Relaxed structures from a DFT study of these cases:
- C on O's site with added F near the interface of amorphous SiO2 on amorphous InGaZnO4 (model 2)
- C on O's site near the interface of amorphous SiO2 on amorphous InGaZnO4 (model 2)

They can include metastable forms and reference structures, such as a clean host or a free molecule. Learned potentials proposed many of the starting structures, and made any amorphous part.

A periodic cell (CGa20In20O149Si35Zn20, charge +1, net moment 1 μB), relaxed in r2SCAN:
245
Lattice="11 0 0 0 11 0 0 0 26.7144" pbc="T T T"
O 6.974 1.498 0.044
Zn 8.979 1.136 0.144
In 8.438 5.861 0.102
O 3.502 9.009 0.128
O 7.206 4.024 0.522
Zn 10.709 3.478 0.619
O 6.744 6.994 0.762
Zn 5.875 0.279 0.945
O 6.76 9.556 0.877
O 9.715 10.5 0.89
Ga 2.531 10.487 1.024
Zn 2.652 7.529 1.231
O 9.733 7.711 1.156
O 4.198 0.051 1.725
O 9.462 2.364 1.732
Zn 2.377 2.555 1.749
O 3.957 6.206 1.676
O 1.416 9.167 1.778
O 1.582 0.842 2.019
O 0.992 4.049 2.031
O 9.06 5.329 2.092
In 8.504 9.132 2.138
Zn 10.545 0.713 2.302
Zn 10.737 6.509 2.277
In 7.867 3.484 2.527
In 5.716 6.668 2.57
O 1.493 6.821 2.928
O 6.506 1.975 3.067
O 3.525 3.282 3.056
In 2.86 5.226 3.195
Ga 4.503 10.288 3.4
O 8.964 10.703 3.44
O 7.457 7.671 3.461
Ga 1.595 8.591 3.606
O 6.739 5.095 3.683
O 3.507 8.77 3.692
Ga 8.481 6 3.818
O 6.291 10.187 3.766
In 0.062 3.628 3.854
Zn 1.836 0.732 4.042
Ga 7.415 0.661 3.979
O 0.153 1.627 4.137
Zn 4.835 2.337 4.142
O 10.05 6.817 4.328
O 3.696 0.596 4.414
O 9.123 4.11 4.386
O 4.461 6.334 4.399
O 0.814 10.006 4.558
O 1.563 4.676 5.048
Zn 10.046 0.245 5.075
Zn 6.8 8.695 5.107
O 8.45 1.417 5.33
Ga 5.72 5.266 5.38
Ga 3.69 7.76 5.439
O 1.767 7.85 5.529
O 4.542 3.77 5.654
O 5.806 1.249 5.953
In 0.19 6.431 6.002
Ga 2.739 3.663 6.138
O 4.954 9.05 6.067
O 6.678 6.828 6.222
O 8.019 9.65 6.315
In 8.895 3.239 6.354
Ga 0.963 9.534 6.422
In 4.094 0.161 6.482
O 2.487 1.842 6.467
O 7.008 4.311 6.498
O 10.89 0.062 6.847
Zn 7.403 0.419 6.765
O 10.884 3.026 6.978
O 4.015 6.636 6.973
Zn 5.892 2.796 7.117
O 9.547 5.372 7.088
O 2.52 9.971 7.299
Ga 0.865 1.511 7.381
Ga 7.787 5.881 7.391
O 10.705 8.444 7.439
Zn 5.502 7.806 7.563
Ga 8.927 9.025 7.751
O 7.881 1.97 7.907
O 2.569 4.226 7.91
O 1.052 6.272 7.949
Zn 0.22 4.486 8.262
Ga 2.96 6.036 8.319
O 4.769 0.169 8.503
O 8.174 7.509 8.573
O 5.253 2.993 8.908
Zn 3.137 2.754 9.008
O 1.488 1.67 9.121
O 7.439 5.149 9.139
Ga 0.665 7.814 9.112
In 3.479 9.598 9.124
O 8.268 10.22 9.114
O 2.589 7.601 9.444
O 5.225 8.264 9.42
Ga 8.266 1.218 9.483
Ga 5.823 4.534 9.737
O 4.281 5.604 9.752
Ga 8.887 6.186 9.913
O 0.698 9.566 9.923
C 10.65 3.988 10.09
O 9.89 1.083 10.234
In 5.132 1.113 10.339
O 10.443 7.153 10.331
Zn 9.93 10.149 10.34
Ga 0.354 2.156 10.532
In 7.022 8.713 10.484
O 9.667 4.485 10.678
O 3.624 2.539 10.876
Ga 4.128 7.156 10.887
O 3.543 10.685 10.95
O 7.213 1.736 10.955
O 8.025 6.894 11.371
O 6.038 10.394 11.403
In 1.64 10.316 11.636
O 5.819 4.449 11.689
O 8.691 9.515 11.747
Ga 3.868 4.03 11.816
O 2.938 8.35 11.938
O 0.927 1.268 12.056
O 5.553 7.733 12.056
O 3.347 5.792 12.245
Zn 7.137 3.135 12.417
Zn 1.728 7.006 12.412
In 9.746 7.8 12.459
In 7.514 0.154 12.628
In 4.465 9.623 12.74
In 6.807 6.175 12.889
O 0.154 6.403 13.102
O 0.355 9.206 13.052
O 3.016 3.47 13.391
O 6.257 1.856 13.549
O 8.113 4.466 13.511
O 2.509 10.459 13.736
In 1.248 2.248 13.77
O 8.99 0.732 13.882
O 10.62 3.624 14.097
O 8.309 7.294 14.051
O 5.707 10.487 14.192
In 3.546 5.168 14.379
Si 1.164 9.802 14.35
O 5.467 6.041 14.537
Si 9.152 4.004 14.682
Zn 0.397 5.448 14.703
Si 5.682 1.001 14.804
O 0.225 10.964 15.014
Si 9.587 10.957 15.144
O 4.208 1.483 15.283
O 8.979 9.455 15.261
Si 8.155 8.091 15.45
O 2.064 6.137 15.521
O 3.951 7.938 15.459
O 1.401 8.673 15.487
O 1.791 2.67 15.642
O 8.358 3.019 15.647
Si 5.358 7.159 15.738
O 6.552 8.214 15.743
O 9.707 5.203 15.784
O 6.642 1.113 16.121
Si 2.465 7.639 16.089
Si 3.278 2.457 16.158
O 4.063 3.972 16.205
O 9.237 0.705 16.535
Si 8.032 1.77 16.62
O 8.702 7.33 16.766
O 5.215 6.237 17.061
Si 9.31 5.921 17.237
Si 4.749 4.745 17.506
O 3.155 1.97 17.672
O 2.579 7.74 17.668
O 5.969 3.857 17.995
O 8.289 4.984 18.029
O 7.997 2.322 18.135
O 10.573 6.232 18.187
O 0.75 0.834 18.405
Si 7.446 3.746 18.648
O 3.642 4.873 18.645
Si 2.011 1.827 18.797
O 1.392 3.252 19.247
O 9.882 9.814 19.242
Si 2.609 8.009 19.268
Si 10.854 0.102 19.561
O 3.042 9.524 19.58
Si 10.88 6.61 19.76
O 1.153 7.592 19.806
O 2.883 1.165 19.989
O 3.672 7.075 20.02
O 7.423 3.817 20.247
Si 3.814 5.481 20.152
O 9.91 1.188 20.327
O 9.69 7.479 20.443
O 0.145 5.203 20.529
Si 9.277 9.045 20.589
O 0.957 10.577 20.638
Si 2.555 10.704 20.589
Si 1.269 4.032 20.667
O 5.295 5.244 20.671
O 7.679 9.107 20.919
O 2.672 4.77 21.034
Si 6.468 4.434 21.411
O 7.74 0.596 21.841
Si 9.363 0.648 21.767
O 0.982 2.896 21.776
O 9.8 10.038 21.813
O 3.161 10.645 22.051
O 5.763 3.234 22.221
Si 7.206 10.071 22.174
O 7.268 5.46 22.327
O 5.612 9.933 22.265
O 10.007 1.568 22.919
Si 4.404 10.652 23.058
Si 0.442 2.29 23.169
O 8.738 7.447 23.329
O 9.578 5.026 23.425
O 4.937 1.101 23.517
Si 8.221 5.919 23.549
Si 5.277 2.666 23.634
O 7.815 9.795 23.659
O 1.359 1.232 24
O 3.896 3.367 24.171
O 0.443 3.497 24.222
O 0.909 6.017 24.269
Si 8.833 8.718 24.334
O 3.878 9.892 24.367
Si 10.747 4.907 24.509
O 6.446 2.981 24.72
O 3.201 7.325 24.775
O 10.298 9.177 24.752
O 7.549 5.724 24.972
Si 2.035 6.366 25.375
O 5.562 8.297 25.431
Si 3.983 8.63 25.353
Si 1.191 1.257 25.629
Si 3.426 3.518 25.71
O 8.135 8.299 25.763
O 2.713 4.952 25.915
O 10.23 4.902 26.066
O 10.771 1.811 26.178
O 2.36 2.346 26.242
O 1.522 10.774 26.186
Si 6.356 2.984 26.343
Si 6.716 8.314 26.526
O 1.292 7.151 26.578
O 4.738 3.189 26.651
In 0.001 9.015 26.682

A periodic cell (CGa20In20O149Si35Zn20), relaxed in r2SCAN:
245
Lattice="11 0 0 0 11 0 0 0 26.7144" pbc="T T T"
In 10.984 9.012 0.045
O 6.974 1.454 0.137
In 8.4 5.797 0.106
Zn 9.01 1.138 0.22
O 3.519 9.016 0.152
Zn 10.71 3.498 0.643
O 7.232 3.96 0.56
O 6.695 6.912 0.738
O 6.792 9.488 0.891
Zn 5.89 0.179 0.977
O 9.733 10.518 0.971
Ga 2.543 10.482 1.083
Zn 2.665 7.524 1.241
O 9.723 7.771 1.268
Zn 2.354 2.53 1.718
O 3.963 6.197 1.686
O 4.222 0.025 1.784
O 9.516 2.368 1.781
O 1.431 9.151 1.806
O 1.008 4.033 2.046
O 1.616 0.82 2.116
O 9.075 5.31 2.098
In 8.486 9.205 2.246
Zn 10.711 6.526 2.338
Zn 10.554 0.707 2.423
In 7.904 3.424 2.595
In 5.729 6.617 2.586
O 1.496 6.797 2.92
O 3.538 3.287 2.965
In 2.851 5.209 3.195
O 6.601 1.986 3.361
O 7.474 7.617 3.441
Ga 4.57 10.235 3.453
O 8.953 10.788 3.525
Ga 1.633 8.55 3.625
O 6.769 5.047 3.668
O 3.542 8.724 3.675
O 6.373 10.176 3.729
Ga 8.507 5.966 3.843
In 0.106 3.575 3.866
Zn 4.819 2.374 4.029
Zn 1.935 0.741 4.16
O 0.211 1.588 4.245
Ga 7.376 0.647 4.402
O 9.168 4.046 4.395
O 4.463 6.236 4.407
O 10.09 6.723 4.405
O 3.849 0.596 4.476
O 0.921 9.975 4.609
Zn 10.102 0.078 5.134
O 1.614 4.614 5.078
Zn 6.87 8.661 5.073
Ga 5.743 5.137 5.357
Ga 3.731 7.692 5.433
O 1.812 7.749 5.516
O 8.636 1.325 5.622
O 4.579 3.628 5.62
O 5.024 9.003 5.933
In 0.244 6.32 6.116
O 6.696 6.719 6.146
O 8.303 9.499 6.068
O 6.165 0.912 6.243
Ga 2.792 3.579 6.164
O 2.504 1.744 6.403
In 9.065 3.251 6.408
O 7.036 4.199 6.439
In 4.254 0.09 6.527
Ga 1.091 9.429 6.453
O 10.989 10.927 6.925
O 4.066 6.616 6.992
O 0.041 3.043 7.101
O 9.55 5.328 7.089
Zn 7.88 0.317 7.239
Zn 6.15 2.63 7.25
Ga 7.758 5.758 7.348
O 2.694 9.805 7.269
Ga 0.907 1.443 7.36
O 10.854 8.281 7.433
Zn 5.596 7.78 7.454
Ga 9.026 8.729 7.53
O 2.741 4.088 7.961
O 8.097 2.203 8.069
O 1.229 6.199 8.058
Ga 3.097 5.975 8.376
O 8.185 7.352 8.461
O 4.357 0.585 8.629
Zn 0.684 4.295 8.553
O 8.444 10.062 8.72
Zn 3.263 2.381 8.913
O 5.386 2.981 8.988
O 5.451 8.728 9.044
O 1.478 1.418 9.118
O 7.345 5.06 9.106
Ga 0.754 7.723 9.218
In 3.537 9.668 9.186
O 2.694 7.661 9.626
Zn 10.08 10.335 9.745
Ga 8.511 2.623 9.763
Ga 5.739 4.559 9.835
O 4.318 5.73 9.79
Ga 8.884 6.01 9.834
O 0.786 9.514 9.983
O 9.479 4.177 10.213
O 10.407 7.023 10.243
In 7.147 8.731 10.226
O 9.644 1.192 10.339
C 0.01 3.959 10.362
In 5.245 1.232 10.541
Ga 0.382 2.067 10.489
O 3.61 2.551 10.859
O 7.264 2.177 11.077
O 3.677 10.618 11.09
O 7.963 6.856 11.227
Ga 3.779 7.073 11.162
O 8.952 9.471 11.331
O 6.366 10.531 11.27
O 5.711 4.529 11.777
O 5.468 7.764 11.797
In 1.713 10.253 11.788
In 8.217 0.37 11.864
O 0.819 1.142 11.993
Ga 3.811 3.936 11.954
Zn 0.19 4.791 12.094
O 3.14 5.696 12.26
In 9.707 7.787 12.288
O 2.917 8.41 12.364
In 4.775 9.618 12.629
Zn 6.956 3.181 12.79
In 6.7 6.225 12.808
O 0.014 6.393 13.021
O 5.562 2.009 13.241
Zn 1.556 7.412 13.297
O 0.382 9.154 13.301
O 2.856 3.469 13.465
O 8.06 4.529 13.592
O 10.535 3.517 13.653
O 8.556 0.655 13.807
In 1.192 2.079 13.797
O 8.195 7.327 13.853
O 2.162 10.954 13.87
O 5.423 10.583 14.261
In 3.254 5.239 14.409
O 5.191 6.273 14.401
Si 0.982 10.088 14.531
Si 5.36 1.154 14.607
Si 9.316 4.051 14.589
O 10.859 0.172 14.993
O 9.012 9.339 15.108
Si 9.237 10.928 15.055
O 2.073 6.728 15.187
O 3.944 1.56 15.301
Si 8.15 8.01 15.321
O 8.665 2.907 15.522
O 4.019 8.357 15.632
O 1.558 2.724 15.685
O 9.848 5.128 15.711
Si 5.257 7.313 15.679
O 6.578 8.203 15.678
O 6.411 1.603 15.779
O 1.461 9.188 15.787
Si 2.505 8.007 16.117
Si 3.056 2.552 16.168
O 3.828 4.099 16.206
Si 7.854 1.864 16.433
O 8.7 0.493 16.461
O 8.739 7.233 16.594
O 5.06 6.334 16.959
Si 9.392 5.846 17.093
Si 4.62 4.861 17.457
O 3.041 2.083 17.697
O 2.539 7.727 17.688
O 5.891 4.018 17.881
O 8.312 4.977 17.925
O 7.812 2.374 17.968
O 10.549 6.232 18.167
O 0.664 0.879 18.443
Si 7.366 3.818 18.519
O 3.599 4.95 18.679
Si 1.925 1.877 18.826
O 1.302 3.289 19.298
Si 2.551 8.027 19.277
O 9.834 9.843 19.277
Si 10.793 0.134 19.603
O 2.967 9.555 19.572
Si 10.821 6.62 19.728
O 1.093 7.61 19.813
O 2.821 1.197 19.996
O 7.316 3.856 20.13
O 3.615 7.123 20.075
Si 3.762 5.527 20.193
O 9.841 1.199 20.391
O 9.634 7.489 20.426
O 0.079 5.241 20.557
Si 9.24 9.049 20.609
Si 2.507 10.732 20.591
Si 1.202 4.077 20.707
O 0.908 10.622 20.678
O 5.223 5.272 20.764
O 7.647 9.11 20.963
O 2.612 4.807 21.063
Si 6.455 4.443 21.376
Si 9.337 0.635 21.836
O 0.933 2.934 21.822
O 9.77 10.024 21.853
O 7.716 0.58 21.955
O 3.149 10.648 22.041
O 5.824 3.235 22.245
Si 7.189 10.043 22.241
O 7.329 5.438 22.268
O 5.595 9.907 22.322
O 10.004 1.55 22.983
Si 4.375 10.651 23.066
Si 0.435 2.29 23.211
O 9.607 4.981 23.43
O 8.781 7.398 23.355
O 4.908 1.107 23.502
Si 8.242 5.869 23.531
Si 5.307 2.656 23.643
O 7.798 9.722 23.717
O 1.364 1.226 24.028
O 3.942 3.385 24.193
O 0.465 3.485 24.282
O 0.922 6.01 24.289
Si 8.845 8.66 24.373
O 3.848 9.901 24.383
Si 10.762 4.899 24.531
O 6.469 2.89 24.761
O 3.214 7.328 24.802
O 10.288 9.161 24.819
O 7.547 5.641 24.942
Si 2.045 6.368 25.397
O 5.575 8.323 25.438
Si 3.989 8.642 25.372
Si 1.202 1.256 25.659
Si 3.452 3.523 25.727
O 8.149 8.181 25.788
O 2.73 4.952 25.932
O 10.229 4.913 26.083
O 10.787 1.816 26.214
O 1.535 10.787 26.243
O 2.382 2.347 26.256
Si 6.367 2.928 26.384
Si 6.725 8.254 26.541
O 1.297 7.149 26.596
O 4.755 3.18 26.675

A periodic cell (CGa20In20O149Si35Zn20, charge +1, net moment 1 μB), relaxed in r2SCAN:
245
Lattice="11 0 0 0 11 0 0 0 26.7144" pbc="T T T"
In 8.37 5.743 0.067
In 10.985 9.037 0.089
Zn 9.006 1.175 0.235
O 6.968 1.438 0.158
O 3.523 9.052 0.157
O 7.231 3.93 0.545
Zn 10.724 3.522 0.616
O 6.701 6.883 0.74
Zn 5.868 0.134 0.916
O 6.786 9.459 0.912
O 9.709 10.567 1.045
Ga 2.547 10.515 1.107
Zn 2.657 7.556 1.228
O 9.737 7.85 1.342
Zn 2.363 2.553 1.705
O 3.943 6.228 1.683
O 4.231 0.047 1.793
O 9.54 2.411 1.797
O 1.438 9.181 1.819
O 1.018 4.065 2.023
O 9.066 5.331 2.081
O 1.633 0.851 2.175
Zn 10.694 6.55 2.349
In 8.457 9.228 2.293
Zn 10.582 0.752 2.445
In 7.89 3.433 2.59
In 5.711 6.64 2.578
O 1.479 6.831 2.932
O 3.503 3.311 3
In 2.819 5.239 3.179
O 6.606 2.024 3.423
O 7.453 7.637 3.451
Ga 4.58 10.253 3.452
O 6.746 5.065 3.638
Ga 1.613 8.579 3.63
O 8.957 10.86 3.561
O 3.522 8.766 3.716
In 0.061 3.59 3.801
Ga 8.483 5.981 3.825
O 6.387 10.186 3.758
Zn 4.808 2.405 4.031
Zn 1.932 0.831 4.254
O 0.158 1.614 4.268
O 9.142 4.044 4.394
O 4.429 6.251 4.403
O 10.057 6.735 4.405
O 3.878 0.613 4.489
Ga 7.32 0.679 4.484
O 0.865 9.995 4.613
O 1.531 4.64 5.08
Zn 6.89 8.659 5.119
Zn 10.068 0.023 5.151
Ga 5.723 5.15 5.326
Ga 3.72 7.713 5.439
O 1.788 7.772 5.539
O 4.558 3.649 5.638
O 8.665 1.297 5.698
O 5.032 9.015 5.963
O 8.359 9.543 6.049
Ga 2.752 3.626 6.125
In 0.203 6.328 6.118
O 6.644 6.738 6.111
O 6.21 0.961 6.228
O 2.387 1.796 6.247
In 9.043 3.277 6.424
O 7.036 4.223 6.38
In 4.314 0.064 6.503
Ga 1.085 9.43 6.453
O 10.963 10.939 6.889
O 3.997 6.65 7.004
O 9.53 5.308 7.062
O 2.671 9.903 7.245
Ga 0.908 1.429 7.339
Zn 6.132 2.716 7.252
O 10.926 2.983 7.332
Ga 7.739 5.8 7.306
Zn 7.863 0.406 7.354
O 10.851 8.307 7.44
Zn 5.578 7.745 7.488
Ga 9.022 8.814 7.571
O 2.688 4.112 7.925
O 8.005 2.31 8.129
O 1.085 6.12 8.139
Ga 2.985 6.032 8.369
O 8.185 7.384 8.358
O 4.429 0.627 8.563
Zn 0.572 4.279 8.59
O 8.324 10.101 8.762
Zn 3.333 2.475 8.86
O 1.662 1.364 9.024
O 5.357 3.08 8.972
O 7.184 5.215 9.034
O 5.382 8.728 9.049
Ga 0.629 7.797 9.227
In 3.518 9.725 9.158
O 2.558 7.75 9.525
O 4.169 5.772 9.807
Ga 8.709 6.11 9.832
Ga 8.537 2.695 9.852
Ga 5.651 4.65 9.918
O 0.456 9.557 10.027
Zn 9.761 10.52 10.038
O 9.881 1.448 10.068
O 10.311 7.032 10.231
In 6.98 8.895 10.335
Ga 0.592 1.98 10.383
O 9.269 4.344 10.43
In 5.234 1.331 10.453
C 1.008 3.932 10.626
O 3.685 2.709 10.82
O 3.471 10.646 11.023
O 7.275 2.091 11.094
Ga 3.731 7.109 11.135
O 7.877 7.096 11.177
O 6.043 10.594 11.316
O 8.677 9.714 11.531
Ga 2.711 4.012 11.642
O 5.926 4.736 11.738
In 1.545 10.159 11.699
O 5.331 7.886 11.858
O 0.884 1.171 12.005
Zn 10.446 4.68 11.981
In 9.662 7.94 12.239
O 2.719 8.319 12.241
O 3.07 5.747 12.288
In 7.552 0.349 12.493
Zn 6.953 3.383 12.656
In 4.388 9.678 12.738
O 10.819 6.314 12.849
In 6.707 6.397 12.783
Zn 1.515 7.053 13.159
O 0.309 9.09 13.255
O 2.627 3.436 13.393
O 6.162 1.871 13.504
O 8.12 4.723 13.523
O 10.366 3.458 13.633
O 2.414 10.569 13.738
O 8.964 0.731 13.834
In 1.002 2.103 13.844
O 8.19 7.565 13.832
O 5.636 10.499 14.159
In 3.499 5.072 14.29
O 5.317 6.216 14.418
Si 1.135 9.886 14.443
Si 9.189 4.085 14.6
Si 5.614 1.007 14.771
O 0.164 0.095 14.962
O 2.197 6.521 15.067
Si 9.523 10.999 15.129
O 4.148 1.51 15.252
O 8.989 9.499 15.311
O 8.294 3.026 15.437
Si 8.197 8.105 15.359
O 4.059 8.249 15.596
O 1.651 2.488 15.7
Si 5.326 7.24 15.711
O 1.475 8.947 15.701
O 9.863 5.009 15.768
O 6.632 8.147 15.806
Si 2.546 7.792 16.034
O 6.599 1.151 16.061
Si 3.163 2.41 16.146
O 3.896 3.976 16.158
O 9.192 0.788 16.49
Si 7.988 1.859 16.508
O 8.909 7.246 16.506
O 5.093 6.225 16.954
Si 9.406 5.835 17.093
Si 4.656 4.747 17.436
O 2.553 7.556 17.615
O 3.148 1.958 17.68
O 5.917 3.888 17.876
O 8.221 5.08 17.896
O 7.984 2.43 18.015
O 10.556 6.151 18.184
O 0.735 0.793 18.421
Si 7.403 3.841 18.527
O 3.625 4.839 18.646
Si 2.005 1.781 18.804
Si 2.574 7.935 19.191
O 1.387 3.197 19.274
O 9.857 9.781 19.275
O 2.99 9.469 19.466
Si 10.846 0.058 19.578
Si 10.857 6.552 19.733
O 1.127 7.544 19.768
O 2.881 1.093 19.984
O 3.644 7.05 20
O 7.377 3.878 20.136
Si 3.795 5.46 20.145
O 9.917 1.14 20.373
O 0.134 5.162 20.539
O 9.689 7.43 20.456
Si 2.552 10.613 20.538
Si 9.287 8.993 20.622
O 0.954 10.512 20.641
Si 1.263 4 20.676
O 5.262 5.25 20.712
O 2.664 4.741 21.038
O 7.695 9.05 20.985
Si 6.494 4.463 21.367
Si 9.39 0.593 21.815
O 0.993 2.873 21.806
O 7.768 0.541 21.926
O 9.818 9.98 21.859
O 3.183 10.49 21.992
O 7.343 5.496 22.242
Si 7.234 10.014 22.238
O 5.866 3.269 22.256
O 5.642 9.882 22.329
O 10.039 1.521 22.964
Si 4.394 10.62 23.027
Si 0.463 2.267 23.195
O 4.867 1.117 23.39
O 9.606 4.967 23.411
O 8.844 7.397 23.394
Si 8.258 5.879 23.515
Si 5.299 2.646 23.613
O 7.824 9.716 23.732
O 1.382 1.215 24.045
O 3.943 3.378 24.189
O 0.476 3.479 24.254
O 0.92 6.016 24.288
Si 8.866 8.666 24.4
O 3.89 9.929 24.392
Si 10.768 4.892 24.503
O 6.448 2.825 24.759
O 3.199 7.359 24.815
O 7.529 5.629 24.908
O 10.288 9.21 24.877
Si 2.038 6.383 25.398
Si 3.995 8.664 25.376
O 5.575 8.315 25.459
Si 1.196 1.268 25.666
Si 3.45 3.534 25.718
O 8.164 8.16 25.808
O 2.735 4.967 25.924
O 10.222 4.91 26.056
O 10.776 1.828 26.215
O 2.37 2.368 26.268
O 1.517 10.811 26.287
Si 6.349 2.9 26.376
Si 6.734 8.23 26.548
O 1.283 7.156 26.605
O 4.745 3.18 26.679

A periodic cell (CGa20In20O149Si35Zn20, charge +4), relaxed in r2SCAN:
245
Lattice="11 0 0 0 11 0 0 0 26.7144" pbc="T T T"
Zn 8.916 1.22 0.054
O 3.491 9.121 0.137
O 6.899 1.49 0.165
Zn 10.785 3.569 0.423
O 7.179 3.969 0.513
O 6.621 6.9 0.677
Zn 5.737 0.135 0.756
O 6.654 9.478 0.828
O 9.562 10.616 0.868
Zn 2.594 7.643 1.126
Ga 2.459 10.546 1.087
O 9.649 7.968 1.267
Zn 2.476 2.497 1.645
O 3.805 6.295 1.628
O 4.12 0.192 1.727
O 9.655 2.496 1.816
O 1.137 4.096 1.815
O 1.405 9.179 1.815
O 9.027 5.426 1.967
O 1.473 0.908 2.222
Zn 10.631 6.722 2.247
In 8.349 9.344 2.191
Zn 10.479 0.648 2.261
In 7.893 3.503 2.496
In 5.595 6.721 2.482
O 3.503 3.297 3.024
In 2.737 5.227 3.052
O 1.298 6.832 3.176
O 7.295 7.738 3.343
O 6.689 2.115 3.441
In 10.996 3.451 3.372
Ga 4.554 10.365 3.37
O 9.003 10.87 3.53
O 6.711 5.121 3.57
Ga 8.378 6.125 3.635
Ga 1.66 8.675 3.617
O 3.563 8.829 3.665
O 6.373 10.303 3.65
Zn 4.873 2.414 3.978
Zn 1.862 0.903 4.248
O 9.225 4.124 4.21
O 4.378 6.304 4.332
O 9.815 7.018 4.295
O 3.813 0.679 4.448
Ga 7.395 0.725 4.437
O 0.938 10.07 4.644
O 0.206 1.892 4.663
O 1.65 4.619 4.933
Zn 6.868 8.777 4.974
Zn 10.191 0.116 5.138
Ga 5.672 5.251 5.201
In 0.394 6.352 5.445
Ga 3.769 7.763 5.424
O 1.862 7.856 5.559
O 4.761 3.692 5.65
O 8.661 1.201 5.782
O 5.117 8.995 5.926
In 9.495 3.083 6.039
Ga 2.876 3.688 6.019
O 6.177 0.931 6.122
O 6.779 6.497 6.061
O 8.183 9.428 6.228
In 4.296 0.084 6.441
O 2.591 1.885 6.488
Ga 1.112 9.483 6.513
O 7.64 3.947 6.658
O 10.054 5.29 6.676
Ga 8.224 5.647 6.9
O 0.095 0.005 6.973
O 4.115 6.695 6.984
Zn 6.3 2.651 7.089
Zn 7.808 0.138 7.293
O 2.756 9.869 7.266
Zn 5.772 7.699 7.392
Ga 1.027 1.457 7.524
O 10.893 8.341 7.471
O 10.835 2.856 7.609
Ga 9.058 8.61 7.59
O 2.708 4.271 7.78
Zn 0.494 4.586 8.048
O 8.312 6.969 8.207
Ga 3.123 6.071 8.371
O 1.277 6.27 8.396
O 4.506 0.561 8.541
O 7.537 1.607 8.592
Zn 3.493 2.606 8.556
O 5.37 3.206 8.799
O 8.353 9.751 8.904
O 5.531 8.653 8.995
In 3.682 9.667 9.141
O 1.864 1.666 9.154
Ga 0.735 7.841 9.225
O 7.626 4.664 9.578
Ga 8.33 2.823 9.692
O 2.742 7.83 9.7
O 4.37 5.794 9.799
Ga 8.856 6.194 9.833
Ga 5.81 4.656 9.863
O 10.279 4.832 9.872
In 5.799 1.319 9.97
O 0.657 9.663 9.95
Zn 9.796 9.858 10.123
O 10.168 7.532 10.235
C 10.033 3.614 10.283
In 6.924 8.836 10.483
Ga 2.418 1.341 10.832
O 3.87 2.49 10.844
O 3.281 10.644 11.027
O 7.436 2.107 11.214
O 10.71 3.154 11.217
O 7.845 6.924 11.229
Ga 3.765 7.09 11.187
O 5.976 10.627 11.277
O 8.615 9.634 11.707
O 5.706 4.518 11.82
In 1.45 9.881 11.831
Ga 3.846 3.958 11.927
O 5.375 7.891 11.908
O 1.097 1.032 12.052
O 3.15 5.67 12.282
In 9.581 7.851 12.419
O 2.803 8.282 12.394
In 7.428 0.297 12.617
Zn 10.87 4.574 12.563
O 10.976 6.362 12.736
Zn 7.074 3.297 12.754
In 4.365 9.724 12.794
In 6.653 6.307 12.875
Zn 1.57 7.12 13.347
O 2.865 3.353 13.366
O 0.315 8.979 13.421
O 8.215 4.64 13.524
O 6.119 1.915 13.607
O 8.935 0.737 13.846
In 1.118 1.947 13.886
O 8.167 7.417 13.938
O 2.422 10.489 13.869
O 10.46 3.35 13.972
O 5.697 10.524 14.139
O 5.229 6.184 14.444
In 3.347 5.036 14.476
Si 1.133 9.852 14.595
Si 9.179 4.031 14.754
Si 5.605 1.011 14.853
O 0.137 0.084 14.986
Si 9.479 10.99 15.142
O 2.098 6.511 15.2
O 8.95 9.472 15.246
O 4.118 1.421 15.329
Si 8.139 8.093 15.431
O 8.221 3.016 15.547
O 1.728 2.632 15.649
Si 5.28 7.219 15.747
O 3.992 8.205 15.653
O 9.778 5.088 15.824
O 6.554 8.177 15.764
O 1.425 8.936 15.87
O 6.576 1.103 16.145
Si 3.19 2.397 16.215
O 3.964 3.932 16.224
Si 2.506 7.78 16.187
O 9.159 0.746 16.517
Si 7.958 1.817 16.608
O 8.793 7.284 16.635
O 5.13 6.198 16.986
Si 9.349 5.874 17.192
Si 4.682 4.737 17.519
O 3.069 1.915 17.717
O 2.559 7.524 17.744
O 5.916 3.858 17.976
O 8.214 5.047 17.978
O 7.979 2.385 18.104
O 10.535 6.206 18.222
O 0.643 0.8 18.418
Si 7.409 3.803 18.618
O 3.572 4.873 18.646
Si 1.904 1.783 18.832
O 1.304 3.224 19.243
Si 2.536 7.942 19.322
O 9.753 9.789 19.26
Si 10.747 0.058 19.573
O 2.957 9.477 19.552
Si 10.803 6.587 19.791
O 1.066 7.583 19.851
O 2.764 1.114 20.026
O 3.581 7.034 20.127
O 7.401 3.838 20.216
Si 3.739 5.439 20.174
O 9.829 1.152 20.363
O 9.603 7.447 20.471
O 0.084 5.184 20.566
O 5.232 5.194 20.637
Si 9.179 9.008 20.612
O 0.851 10.496 20.627
Si 2.446 10.632 20.58
Si 1.194 4.001 20.664
O 7.582 9.071 20.949
O 2.616 4.689 21.046
Si 6.45 4.466 21.369
Si 9.283 0.612 21.799
O 0.899 2.85 21.761
O 7.66 0.571 21.897
O 9.7 9.997 21.851
O 3.03 10.544 22.055
O 7.244 5.569 22.202
Si 7.106 10.046 22.185
O 5.812 3.293 22.267
O 5.511 9.934 22.265
O 9.94 1.53 22.959
Si 4.296 10.669 23.016
Si 0.37 2.271 23.154
O 9.525 5 23.33
O 8.781 7.435 23.34
O 4.786 1.153 23.402
Si 8.184 5.925 23.451
Si 5.224 2.676 23.605
O 7.67 9.731 23.69
O 1.304 1.226 24.009
O 3.871 3.423 24.174
O 0.407 3.508 24.196
O 0.841 6.062 24.233
Si 8.764 8.716 24.319
Si 10.695 4.927 24.406
O 3.829 9.989 24.404
O 6.366 2.857 24.761
O 7.45 5.658 24.842
O 3.085 7.411 24.821
O 10.182 9.296 24.769
Si 3.923 8.7 25.34
Si 1.932 6.411 25.368
O 5.486 8.292 25.391
Si 1.125 1.283 25.615
Si 3.367 3.573 25.688
O 8.095 8.189 25.751
O 2.622 4.991 25.901
O 10.155 4.953 25.968
O 10.697 1.856 26.144
O 2.309 2.366 26.242
O 1.407 10.837 26.297
Si 6.264 2.946 26.365
Si 6.653 8.239 26.468
O 1.17 7.18 26.594
O 4.656 3.234 26.681
In 8.306 5.785 26.68
In 10.863 9.085 26.67
